Relaxed point defects in ScPt2Si2 (C2/m)

Each is one defect in a periodic cell, named by the atoms that it adds and removes. Nearby atoms may have rearranged, and its site needn't be the most stable one. Unless it was free, the lattice is the bulk crystal's, which may come from another functional.

One interstitial H atom (HPt4Sc2Si4), relaxed in PBEsol with the lattice free:
11
Lattice="-5.4644 0.0848 -0.0246 -5.6851 -3.1917 4.4119 -11.476 0.2989 8.9136" pbc="T T T"
Pt -4.253 -1.28 2.078
Si -5.85 0.031 3.268
Sc -5.762 -2.834 4.421
Sc -8.443 -0.026 4.421
Si -8.333 -2.937 5.549
Si -11.078 0.212 5.606
Pt -9.946 -1.609 6.72
Pt -12.689 -1.11 6.927
H -12.799 -1.238 8.696
Pt -18.454 -1.418 10.832
Si -20.089 -2.712 12.097
